Relaxed structures from a DFT study of the bcc Mo(110) / about 7 Å of melt-quenched MoO2 / bcc W(110) junction

They can include metastable forms and reference structures, such as a clean host or a free molecule. Learned potentials proposed many of the starting structures, and made any amorphous part.

The stack (Mo76O32W60), relaxed in r2SCAN under constraints:
168
Lattice="8.9375 0 0 -4.4688 9.4797 0 0 0 40" pbc="T T F"
Mo 2.234 0 6.5
Mo 6.703 0 6.5
Mo 0 1.58 6.5
Mo 4.469 1.58 6.5
Mo 2.234 3.16 6.5
Mo 6.703 3.16 6.5
Mo 0 4.74 6.5
Mo 4.469 4.74 6.5
Mo -2.234 6.32 6.5
Mo 2.234 6.32 6.5
Mo 0 7.9 6.5
Mo 4.469 7.9 6.5
Mo 0 0 8.722
Mo 4.469 0 8.722
Mo 2.234 1.58 8.722
Mo 6.703 1.58 8.722
Mo 0 3.16 8.722
Mo 4.469 3.16 8.722
Mo -2.234 4.74 8.722
Mo 2.234 4.74 8.722
Mo 0 6.32 8.722
Mo 4.469 6.32 8.722
Mo -2.234 7.9 8.722
Mo 2.234 7.9 8.722
Mo 2.23 0.005 10.933
Mo -0.004 1.583 10.943
Mo 4.474 1.58 10.949
Mo 2.246 3.155 10.929
Mo 6.703 3.175 10.927
Mo 2.225 6.318 10.933
Mo 4.458 7.898 10.948
Mo 6.712 0.014 10.954
Mo -0.015 4.743 10.951
Mo 4.477 4.741 10.953
Mo -2.231 6.338 10.953
Mo -0.006 7.904 10.959
Mo 2.216 1.571 13.148
Mo 0.015 3.156 13.141
Mo 2.223 4.769 13.149
Mo 0.022 0.013 13.169
Mo 4.416 0.001 13.169
Mo 6.697 1.563 13.175
Mo 4.464 3.152 13.174
Mo 6.673 4.72 13.239
Mo -0.049 6.325 13.211
Mo 4.479 6.309 13.16
Mo -2.269 7.872 13.216
Mo 2.21 7.896 13.185
Mo 6.703 0.012 15.197
Mo 2.201 3.137 15.281
Mo 2.206 6.291 15.296
Mo 6.749 3.247 15.351
Mo -0.037 4.792 15.415
Mo 4.314 7.807 15.391
Mo -0.044 7.946 15.449
Mo -2.26 9.425 15.403
Mo 4.394 1.611 15.465
Mo -0.018 1.717 15.494
Mo 4.338 4.686 15.455
Mo -2.409 6.381 15.512
O 8.256 0.003 16.538
O 5.136 3.142 16.55
O -1.653 4.76 16.641
O 0.677 6.392 16.571
O 5.368 0.056 16.727
O 4.843 6.328 16.836
O -1.604 7.895 16.794
Mo 2.278 1.553 17.518
Mo 1.418 3.952 17.541
O 0.319 2.175 17.649
O -3.2 9.354 18.215
O 2.689 5.21 18.266
Mo 8.258 0.558 18.544
O 3.694 0.698 18.489
O 6.752 1.919 18.647
Mo 5.844 0.002 18.695
O 2.97 8.279 18.747
O 5.217 4.427 18.899
Mo 4.262 6.032 18.86
O 0.255 7.821 18.856
Mo -1.658 8.328 18.865
O -0.35 4.518 19.11
Mo 6.872 3.706 19.264
O -2.959 6.928 19.259
Mo 0.243 6.218 20.021
O -0.035 0.819 20.267
O 5.303 0.434 20.509
O 3.95 6.006 20.746
O -2.021 8.984 20.726
O 3.867 3.275 20.96
O 6.592 4.875 20.976
Mo -1.689 6.886 20.96
O 1.486 7.381 21.05
O 1.447 4.875 21.175
Mo 1.251 0.844 21.652
Mo 5.032 1.968 21.95
Mo 2.219 3.233 22.031
Mo 7.224 3.262 21.99
O 0.279 2.63 22.065
Mo 1.704 8.99 22.059
O 7.015 1.267 22.189
Mo 4.773 4.7 22.162
Mo 2.562 6.172 22.29
O 3.47 8.241 22.706
O -0.688 7.514 22.953
O -0.633 4.671 23.099
O 6.011 6.191 23.068
O -2.787 9.122 23.132
W 0.124 2.947 24.187
W 0.179 9.192 24.195
W 2.395 1.335 24.295
W 6.77 1.416 24.289
W 0.207 6.119 24.32
W 4.536 2.944 24.358
W 2.37 4.515 24.374
W 6.734 4.569 24.379
W -2.13 7.647 24.395
W 2.361 7.687 24.445
W 4.544 9.276 24.362
W 4.529 6.065 24.512
W 0.079 1.384 26.535
W 4.549 1.354 26.567
W 2.302 2.925 26.582
W 6.789 2.957 26.58
W 0.085 4.521 26.559
W 4.531 4.519 26.629
W -2.144 6.109 26.618
W 0.078 7.683 26.577
W 4.538 7.717 26.627
W -2.154 9.263 26.57
W 2.293 9.293 26.589
W 2.302 6.105 26.655
W 2.297 1.37 28.823
W 6.771 1.372 28.824
W 4.534 2.935 28.842
W 0.067 2.95 28.831
W 2.296 4.519 28.841
W 6.771 4.522 28.84
W 0.065 6.109 28.837
W -2.164 7.693 28.84
W 2.299 7.697 28.846
W 0.064 9.268 28.823
W 4.532 9.279 28.828
W 4.538 6.108 28.852
W 0.065 1.371 31.085
W 4.534 1.371 31.085
W 2.3 2.951 31.085
W 6.768 2.951 31.085
W 0.065 4.531 31.085
W 4.534 4.531 31.085
W -2.169 6.111 31.085
W 2.3 6.111 31.085
W 0.065 7.691 31.085
W 4.534 7.691 31.085
W -2.169 9.271 31.085
W 2.299 9.271 31.085
W 2.3 1.371 33.331
W 6.768 1.371 33.331
W 0.065 2.951 33.331
W 4.534 2.951 33.331
W 2.299 4.531 33.331
W 6.768 4.531 33.331
W 0.065 6.111 33.331
W 4.534 6.111 33.331
W -2.169 7.691 33.331
W 2.3 7.691 33.331
W 0.065 9.271 33.331
W 4.534 9.271 33.331

The stack (Mo76O32W60), relaxed in r2SCAN under constraints:
168
Lattice="8.9375 0 0 -4.4688 9.4797 0 0 0 40" pbc="T T F"
Mo 2.234 0 6.5
Mo 6.703 0 6.5
Mo 0 1.58 6.5
Mo 4.469 1.58 6.5
Mo 2.234 3.16 6.5
Mo 6.703 3.16 6.5
Mo 0 4.74 6.5
Mo 4.469 4.74 6.5
Mo -2.234 6.32 6.5
Mo 2.234 6.32 6.5
Mo 0 7.9 6.5
Mo 4.469 7.9 6.5
Mo 0 0 8.722
Mo 4.469 0 8.722
Mo 2.234 1.58 8.722
Mo 6.703 1.58 8.722
Mo 0 3.16 8.722
Mo 4.469 3.16 8.722
Mo -2.234 4.74 8.722
Mo 2.234 4.74 8.722
Mo 0 6.32 8.722
Mo 4.469 6.32 8.722
Mo -2.234 7.9 8.722
Mo 2.234 7.9 8.722
Mo 2.237 0.01 10.931
Mo 6.696 -0.001 10.949
Mo 2.239 3.154 10.945
Mo 6.708 3.154 10.933
Mo 0.026 4.737 10.935
Mo 4.453 4.735 10.939
Mo -2.232 6.32 10.946
Mo 2.229 6.326 10.949
Mo 4.46 7.915 10.935
Mo -0.008 1.581 10.951
Mo 4.478 1.574 10.965
Mo -0.008 7.908 10.962
Mo -2.197 4.723 13.082
Mo 4.431 0.01 13.218
Mo 6.655 1.545 13.214
Mo 2.24 1.594 13.188
Mo -0.006 3.174 13.163
Mo 4.462 3.155 13.166
Mo 2.213 4.751 13.204
Mo 0.029 6.342 13.186
Mo 4.453 6.308 13.156
Mo -2.274 7.908 13.155
Mo 2.211 7.914 13.204
Mo 4.436 9.459 13.158
Mo -2.251 6.343 15.177
Mo -0.056 1.497 15.316
Mo 6.689 3.227 15.332
Mo 4.529 4.787 15.271
Mo 2.188 6.308 15.363
Mo -0.024 7.806 15.405
Mo 4.347 7.911 15.442
Mo -2.31 9.419 15.424
Mo 6.662 0.029 15.524
Mo 4.425 1.652 15.538
Mo 2.192 3.117 15.472
Mo -0.049 4.711 15.454
O 2.978 4.764 16.544
O 0.644 6.3 16.634
O 5.153 6.327 16.551
O -1.212 3.983 17.023
O 5.279 0.65 17.205
O 3.324 2.463 17.214
Mo 6.625 2.107 17.534
Mo 0.232 2.646 17.518
Mo -2.487 7.588 17.548
Mo 3.152 0.491 17.619
Mo 8.818 0.075 17.735
O -0.819 8.204 18.381
O 1.414 3.995 18.516
O 1.411 1.181 18.559
O 5.388 3.612 18.607
Mo 3.406 4.15 18.6
O -1.753 5.915 18.553
O 3.579 5.923 18.664
O 5.049 7.899 18.904
O -1.082 2.656 19.205
O 2.858 9.454 19.228
Mo 3.086 7.553 19.591
Mo -0.408 6.605 19.721
Mo 6.784 4.389 19.912
O 1.585 6.369 20.092
Mo -0.102 1.055 20.182
Mo 1.682 4.277 20.447
O -0.294 4.769 20.48
O 3.651 4.141 20.682
O 5.707 5.934 20.706
O 1.191 2.468 20.893
O 3.82 1.166 20.989
O 6.06 2.901 20.96
O -0.75 7.71 20.992
O -3.281 9.322 21.037
Mo 4.773 7.562 21.14
O 7.44 0.992 21.744
Mo 5.218 4.337 21.977
Mo 5.512 1.259 22.063
Mo 2.979 2.594 22.118
Mo -1.436 9.235 22.182
O 4.166 6.199 22.674
O 1.833 4.264 22.876
O -0.429 2.84 23.002
O 1.732 7.367 23.015
O -2.581 7.587 22.974
O 4.078 8.718 22.959
O -0.496 5.832 23.078
W 7.864 1.077 23.842
W 1.127 2.709 24.229
W 5.504 2.652 24.21
W -1.257 4.248 24.18
W 1.117 5.814 24.249
W 5.519 5.82 24.242
W 1.032 8.935 24.158
W 3.31 1.063 24.33
W 3.358 4.226 24.345
W -1.101 7.356 24.317
W 3.294 7.361 24.263
W -3.358 8.969 24.31
W -1.131 2.649 26.418
W 3.345 8.998 26.436
W 1.104 1.091 26.497
W 5.621 1.07 26.46
W 3.369 2.67 26.505
W 1.102 4.226 26.48
W 5.608 4.25 26.501
W -1.111 5.805 26.491
W 3.363 5.821 26.518
W -3.345 7.411 26.493
W 1.139 7.392 26.488
W -1.092 8.979 26.526
W 3.381 1.076 28.742
W 7.837 1.08 28.724
W 1.135 2.655 28.727
W 5.611 2.651 28.727
W -1.096 4.231 28.728
W 3.371 4.238 28.737
W 1.137 5.816 28.735
W 5.611 5.815 28.736
W -1.094 7.396 28.738
W 3.376 7.405 28.725
W -3.335 8.985 28.728
W 1.149 8.981 28.73
W 1.142 1.079 30.981
W 5.611 1.079 30.981
W -1.092 2.659 30.981
W 3.376 2.659 30.981
W 1.142 4.239 30.981
W 5.611 4.239 30.981
W -1.092 5.819 30.981
W 3.376 5.819 30.981
W -3.327 7.398 30.981
W 1.142 7.398 30.981
W -1.092 8.978 30.981
W 3.376 8.978 30.981
W 3.376 1.079 33.227
W 7.845 1.079 33.227
W 1.142 2.659 33.227
W 5.611 2.659 33.227
W -1.092 4.239 33.227
W 3.376 4.239 33.227
W 1.142 5.819 33.227
W 5.611 5.819 33.227
W -1.092 7.398 33.227
W 3.376 7.398 33.227
W -3.327 8.978 33.227
W 1.142 8.978 33.227

The stack (Mo76O32W60), relaxed in r2SCAN under constraints:
168
Lattice="8.9375 0 0 -4.4688 9.4797 0 0 0 40" pbc="T T F"
Mo 2.234 0 6.5
Mo 6.703 0 6.5
Mo 0 1.58 6.5
Mo 4.469 1.58 6.5
Mo 2.234 3.16 6.5
Mo 6.703 3.16 6.5
Mo 0 4.74 6.5
Mo 4.469 4.74 6.5
Mo -2.234 6.32 6.5
Mo 2.234 6.32 6.5
Mo 0 7.9 6.5
Mo 4.469 7.9 6.5
Mo 0 0 8.722
Mo 4.469 0 8.722
Mo 2.234 1.58 8.722
Mo 6.703 1.58 8.722
Mo 0 3.16 8.722
Mo 4.469 3.16 8.722
Mo -2.234 4.74 8.722
Mo 2.234 4.74 8.722
Mo 0 6.32 8.722
Mo 4.469 6.32 8.722
Mo -2.234 7.9 8.722
Mo 2.234 7.9 8.722
Mo 2.237 0.001 10.944
Mo -0.007 1.579 10.939
Mo 4.473 1.563 10.949
Mo 6.702 3.16 10.949
Mo 0.008 4.739 10.943
Mo 4.463 4.729 10.925
Mo -2.233 6.324 10.936
Mo 2.227 6.321 10.947
Mo -0.009 7.894 10.934
Mo 4.479 7.898 10.935
Mo 6.695 0.001 10.954
Mo 2.239 3.156 10.955
Mo -2.235 4.759 13.137
Mo 4.447 6.328 13.135
Mo 2.184 7.892 13.147
Mo 4.444 0.014 13.223
Mo 8.921 0.005 13.154
Mo 2.213 1.577 13.171
Mo 6.662 1.577 13.204
Mo -0.025 3.161 13.183
Mo 4.447 3.173 13.191
Mo 2.187 4.75 13.196
Mo -0.029 6.335 13.215
Mo -2.219 7.92 13.177
Mo 4.407 7.832 15.162
Mo 2.097 3.111 15.343
Mo 6.666 3.332 15.345
Mo 4.422 4.713 15.264
Mo -0.023 1.479 15.381
Mo -0.144 4.881 15.405
Mo 2.169 9.405 15.381
Mo 4.304 1.476 15.467
Mo 2.205 6.338 15.482
Mo -2.359 6.375 15.469
Mo -0.043 7.905 15.54
Mo -2.363 9.414 15.474
O 7.225 1.609 16.478
O 5.065 3.174 16.537
O 0.465 3.208 16.572
O 2.878 4.688 16.584
O -1.726 7.915 16.674
O -1.683 4.855 16.845
O 3.131 7.921 16.787
O 5.22 0.036 16.894
O 0.616 6.295 16.861
O 2.89 2.092 17.028
O 0.831 0.541 17.233
Mo 3.852 3.613 18.201
O 4.772 5.445 18.226
Mo 6.468 0.81 18.38
Mo 3.858 8.958 18.406
Mo -0.039 3.072 18.518
Mo 1.96 1.555 18.744
O 6.974 2.671 18.747
Mo -0.092 5.539 18.657
O -1.841 6.402 18.914
O 4.158 1.903 19.101
Mo 6.326 4.547 19.126
O 1.524 6.006 19.652
O 0.728 0.326 19.78
Mo 3.552 5.757 19.753
O 3.373 7.849 19.843
O 5.93 0.26 20.062
Mo 1.834 3.96 20.114
O -0.299 2.597 20.599
O 2.318 2.066 20.72
Mo 4.2 3.168 20.685
O 6.063 3.792 20.925
Mo -1.779 6.491 20.922
O 5.133 6.414 20.994
O -0.221 7.702 20.969
Mo -0.973 4.291 21.591
Mo 0.612 1.28 21.653
Mo 1.355 8.915 21.738
Mo 0.958 6.391 21.868
O 1.11 4.396 21.972
Mo 3.698 7.389 21.984
O 3.436 9.406 22.08
O 4.335 0.457 22.539
O 1.824 0.033 22.607
O 3.986 3.915 22.786
O -2.024 7.199 22.851
O 6.173 2.419 23.006
O 1.665 2.414 23.057
W 0.942 4.135 24.009
W -1.204 5.738 24.049
W 3.317 5.67 24.048
W -1.21 8.86 23.951
W 5.572 4.071 24.116
W 3.246 8.889 24.138
W 5.485 0.918 24.187
W -1.171 2.532 24.238
W 5.409 7.171 24.249
W 1.119 7.282 24.202
W 1.003 0.881 24.263
W 3.252 2.581 24.254
W 3.275 4.081 26.346
W 3.29 0.899 26.356
W 7.745 0.925 26.416
W 1.054 2.513 26.431
W 5.529 2.526 26.406
W -1.162 4.092 26.37
W 1.044 5.647 26.361
W 5.523 5.655 26.38
W -1.167 7.244 26.367
W 3.266 7.225 26.417
W -3.424 8.786 26.412
W 1.049 8.828 26.417
W 1.062 0.917 28.637
W 5.521 0.921 28.639
W -1.178 2.508 28.64
W 3.295 2.504 28.631
W 1.06 4.091 28.626
W 5.523 4.086 28.628
W -1.17 5.667 28.631
W 3.291 5.664 28.638
W -3.405 7.235 28.634
W 1.055 7.241 28.64
W -1.179 8.82 28.63
W 3.293 8.824 28.644
W 3.293 0.919 30.885
W 7.762 0.919 30.885
W 1.059 2.499 30.885
W 5.527 2.499 30.885
W -1.176 4.079 30.885
W 3.293 4.079 30.885
W 1.059 5.659 30.885
W 5.527 5.659 30.885
W -1.176 7.239 30.885
W 3.293 7.239 30.885
W -3.41 8.819 30.885
W 1.059 8.819 30.885
W 1.059 0.919 33.131
W 5.527 0.919 33.131
W -1.176 2.499 33.131
W 3.293 2.499 33.131
W 1.059 4.079 33.131
W 5.527 4.079 33.131
W -1.176 5.659 33.131
W 3.293 5.659 33.131
W -3.41 7.239 33.131
W 1.059 7.239 33.131
W -1.176 8.819 33.131
W 3.293 8.819 33.131

The stack (Mo76O32W60, net moment 4.4 μB), relaxed in r2SCAN under constraints:
168
Lattice="8.9375 0 0 -4.4688 9.4797 0 0 0 40" pbc="T T F"
Mo 2.234 0 6.5
Mo 6.703 0 6.5
Mo 0 1.58 6.5
Mo 4.469 1.58 6.5
Mo 2.234 3.16 6.5
Mo 6.703 3.16 6.5
Mo 0 4.74 6.5
Mo 4.469 4.74 6.5
Mo -2.234 6.32 6.5
Mo 2.234 6.32 6.5
Mo 0 7.9 6.5
Mo 4.469 7.9 6.5
Mo 0 0 8.722
Mo 4.469 0 8.722
Mo 2.234 1.58 8.722
Mo 6.703 1.58 8.722
Mo 0 3.16 8.722
Mo 4.469 3.16 8.722
Mo -2.234 4.74 8.722
Mo 2.234 4.74 8.722
Mo 0 6.32 8.722
Mo 4.469 6.32 8.722
Mo -2.234 7.9 8.722
Mo 2.234 7.9 8.722
Mo 2.229 0.006 10.932
Mo -0.004 1.583 10.946
Mo 2.246 3.155 10.929
Mo 6.704 3.176 10.927
Mo 2.226 6.318 10.933
Mo 4.457 7.898 10.948
Mo 6.711 0.015 10.954
Mo 4.474 1.58 10.951
Mo -0.014 4.743 10.951
Mo 4.476 4.741 10.953
Mo -2.232 6.339 10.952
Mo -0.005 7.904 10.96
Mo 0.017 3.156 13.145
Mo 0.019 0.015 13.17
Mo 4.415 0.003 13.167
Mo 2.216 1.57 13.152
Mo 6.696 1.565 13.176
Mo 4.463 3.152 13.175
Mo 6.672 4.721 13.236
Mo 2.226 4.767 13.152
Mo -0.047 6.326 13.206
Mo 4.478 6.311 13.159
Mo -2.27 7.873 13.212
Mo 2.212 7.897 13.186
Mo 6.696 0.017 15.199
Mo 2.207 3.133 15.286
Mo 2.208 6.292 15.294
Mo 6.746 3.25 15.352
Mo -0.027 4.793 15.413
Mo 4.313 7.81 15.4
Mo -0.044 7.95 15.444
Mo -2.266 9.424 15.405
Mo 4.399 1.613 15.473
Mo -0.022 1.716 15.501
Mo 4.343 4.686 15.466
Mo -2.411 6.38 15.498
O 8.238 0 16.543
O 5.136 3.144 16.558
O -1.652 4.776 16.613
O 0.671 6.403 16.555
O 5.368 0.045 16.737
O 4.83 6.312 16.818
O -1.604 7.879 16.779
Mo 2.268 1.521 17.521
Mo 1.398 3.935 17.551
O 0.322 2.175 17.666
O -3.225 9.357 18.218
O 2.608 5.212 18.272
Mo 8.247 0.555 18.541
O 3.686 0.677 18.491
O 6.733 1.914 18.678
Mo 1.366 9.451 18.72
Mo -1.663 8.287 18.846
O 2.968 8.259 18.78
O 5.224 4.441 18.925
Mo 4.194 6.092 18.904
O 0.27 7.775 18.86
O -0.418 4.501 19.097
Mo 6.829 3.692 19.349
O -2.999 6.942 19.327
Mo 0.214 6.203 20.05
O -0.043 0.845 20.281
O 5.297 0.441 20.529
O 3.887 6.004 20.825
O -1.945 8.934 20.784
O 3.808 3.276 21.015
O 6.524 4.872 21.042
Mo -1.736 6.879 20.999
O 1.442 7.387 21.095
O 1.372 4.864 21.229
Mo 1.33 0.824 21.542
Mo 4.978 1.975 22
Mo 7.19 3.253 22.029
Mo 2.162 3.251 22.104
Mo 1.633 8.994 22.108
O 0.236 2.583 22.18
Mo 4.705 4.694 22.214
O 6.95 1.264 22.258
Mo 2.491 6.173 22.342
O 3.383 8.259 22.79
O -0.788 7.518 23.008
O 5.923 6.193 23.13
O -0.718 4.668 23.157
O -2.958 9.199 23.177
W 0.087 9.192 24.236
W 0.044 2.953 24.277
W 2.291 1.323 24.37
W 6.689 1.413 24.356
W 4.441 2.931 24.423
W 2.282 4.521 24.443
W 6.641 4.564 24.432
W 0.106 6.126 24.382
W -2.245 7.674 24.43
W 2.255 7.678 24.51
W 4.431 9.251 24.498
W 4.438 6.06 24.566
W -0.019 1.388 26.617
W 4.449 1.358 26.632
W 2.204 2.928 26.648
W 6.693 2.962 26.643
W -0.012 4.529 26.626
W -0.025 7.69 26.636
W -2.246 9.268 26.639
W 4.438 4.523 26.691
W -2.241 6.116 26.668
W 2.206 6.106 26.719
W 4.44 7.719 26.687
W 2.183 9.295 26.661
W 2.199 1.372 28.888
W 6.671 1.377 28.889
W 4.436 2.937 28.904
W -0.031 2.955 28.899
W 2.198 4.523 28.906
W 6.673 4.527 28.902
W -0.033 6.113 28.898
W 4.441 6.108 28.919
W -2.265 7.696 28.901
W 2.202 7.7 28.907
W -0.034 9.272 28.892
W 4.433 9.28 28.894
W -0.033 1.375 31.149
W 4.436 1.375 31.149
W 2.201 2.955 31.149
W 6.67 2.955 31.149
W -0.033 4.535 31.149
W 4.436 4.535 31.149
W -2.267 6.115 31.149
W 2.201 6.115 31.149
W -0.033 7.695 31.149
W 4.436 7.695 31.149
W -2.267 9.275 31.149
W 2.201 9.275 31.149
W 2.201 1.375 33.395
W 6.67 1.375 33.395
W -0.033 2.955 33.395
W 4.436 2.955 33.395
W 2.201 4.535 33.395
W 6.67 4.535 33.395
W -0.033 6.115 33.395
W 4.436 6.115 33.395
W -2.267 7.695 33.395
W 2.201 7.695 33.395
W -0.033 9.275 33.395
W 4.436 9.275 33.395

The stack (Mo76O32W60, net moment 1.2 μB), relaxed in r2SCAN under constraints:
168
Lattice="8.9375 0 0 -4.4688 9.4797 0 0 0 40" pbc="T T F"
Mo 2.234 0 6.5
Mo 6.703 0 6.5
Mo 0 1.58 6.5
Mo 4.469 1.58 6.5
Mo 2.234 3.16 6.5
Mo 6.703 3.16 6.5
Mo 0 4.74 6.5
Mo 4.469 4.74 6.5
Mo -2.234 6.32 6.5
Mo 2.234 6.32 6.5
Mo 0 7.9 6.5
Mo 4.469 7.9 6.5
Mo 0 0 8.722
Mo 4.469 0 8.722
Mo 2.234 1.58 8.722
Mo 6.703 1.58 8.722
Mo 0 3.16 8.722
Mo 4.469 3.16 8.722
Mo -2.234 4.74 8.722
Mo 2.234 4.74 8.722
Mo 0 6.32 8.722
Mo 4.469 6.32 8.722
Mo -2.234 7.9 8.722
Mo 2.234 7.9 8.722
Mo 2.237 0.009 10.929
Mo 6.696 0.001 10.945
Mo 2.237 3.154 10.946
Mo 6.708 3.156 10.934
Mo 0.026 4.736 10.937
Mo 4.451 4.736 10.942
Mo -2.232 6.317 10.945
Mo 2.229 6.326 10.949
Mo 4.462 7.913 10.931
Mo -0.009 1.58 10.952
Mo 4.478 1.576 10.965
Mo -0.007 7.908 10.959
Mo -2.196 4.719 13.087
Mo -2.273 7.909 13.145
Mo 4.439 0.013 13.205
Mo 2.238 1.596 13.186
Mo 6.66 1.55 13.216
Mo -0.009 3.177 13.175
Mo 4.461 3.159 13.168
Mo 2.203 4.753 13.215
Mo 0.028 6.339 13.193
Mo 4.452 6.307 13.154
Mo 2.217 7.91 13.199
Mo 4.433 9.459 13.155
Mo -2.241 6.344 15.169
Mo -0.048 1.503 15.322
Mo 6.687 3.226 15.346
Mo 4.524 4.793 15.275
Mo 2.182 6.305 15.368
Mo -0.011 7.811 15.391
Mo -2.304 9.422 15.386
Mo 6.665 0.018 15.503
Mo 4.418 1.649 15.523
Mo 2.183 3.132 15.47
Mo -0.073 4.694 15.512
Mo 4.361 7.907 15.453
O 2.973 4.769 16.552
O 5.179 6.321 16.556
O 0.642 6.308 16.651
O 5.236 0.574 17.174
O 3.306 2.468 17.18
O -1.284 3.927 17.193
Mo 6.648 1.967 17.487
Mo 0.251 2.613 17.522
Mo -2.399 7.577 17.5
Mo 3.134 0.501 17.617
Mo 8.871 0.034 17.692
O -0.786 8.279 18.457
O 1.433 1.178 18.604
O 5.307 3.293 18.581
O 1.47 3.947 18.566
Mo 3.446 4.054 18.631
O -1.668 6.011 18.637
O 3.783 5.771 18.684
O 5.173 7.884 18.869
O -1.107 2.531 19.214
O 3.063 9.372 19.35
Mo 6.856 4.255 19.526
Mo 3.286 7.468 19.579
Mo -0.244 6.795 19.719
O 1.667 6.443 20.044
Mo 0.017 1.088 20.291
O -0.306 4.938 20.375
Mo 1.62 4.345 20.482
O 3.645 3.997 20.701
O 5.826 5.69 20.732
O 1.336 2.467 21.021
O 3.873 1.162 21.123
O 6.295 3.26 21.123
Mo 4.924 7.375 21.124
O -0.594 7.78 21.095
O -3.213 9.166 21.097
O 7.451 1.031 21.864
Mo 5.568 1.274 22.182
Mo 3.023 2.594 22.24
Mo 5.121 4.279 22.175
Mo -1.4 9.208 22.294
O 4.233 6.188 22.687
O 1.86 4.257 22.996
O -0.406 2.846 23.126
O 1.759 7.364 23.112
O -2.544 7.564 23.064
O 4.093 8.752 23.097
O -0.477 5.81 23.188
W 7.9 1.073 23.961
W 1.058 8.943 24.245
W 5.53 2.643 24.342
W 1.152 2.715 24.35
W -1.237 4.242 24.312
W 5.526 5.81 24.345
W 3.335 1.055 24.448
W 1.149 5.804 24.351
W -1.072 7.349 24.418
W 3.325 7.358 24.354
W -3.326 8.945 24.414
W 3.376 4.206 24.497
W -1.107 2.637 26.54
W 3.369 8.98 26.54
W 1.126 1.073 26.606
W 5.644 1.054 26.573
W 3.387 2.653 26.631
W 1.118 4.213 26.599
W 5.624 4.238 26.622
W -1.092 5.796 26.602
W 3.383 5.816 26.632
W -3.32 7.397 26.6
W 1.16 7.378 26.593
W -1.067 8.966 26.631
W 7.858 1.068 28.837
W 1.155 2.645 28.84
W 5.632 2.641 28.842
W -1.075 4.22 28.842
W 1.158 5.807 28.846
W 3.397 7.394 28.837
W -3.314 8.974 28.839
W 1.17 8.97 28.839
W 3.402 1.062 28.858
W 3.391 4.227 28.852
W 5.632 5.806 28.85
W -1.073 7.383 28.851
W 1.163 1.066 31.094
W 5.632 1.066 31.094
W -1.071 2.646 31.094
W 3.397 2.646 31.094
W 1.163 4.226 31.094
W 5.632 4.226 31.094
W -1.071 5.806 31.094
W 3.397 5.806 31.094
W -3.306 7.386 31.094
W 1.163 7.386 31.094
W -1.071 8.966 31.094
W 3.397 8.966 31.094
W 3.397 1.066 33.34
W 7.866 1.066 33.34
W 1.163 2.646 33.34
W 5.632 2.646 33.34
W -1.071 4.226 33.34
W 3.397 4.226 33.34
W 1.163 5.806 33.34
W 5.632 5.806 33.34
W -1.071 7.386 33.34
W 3.397 7.386 33.34
W -3.306 8.966 33.34
W 1.163 8.966 33.34
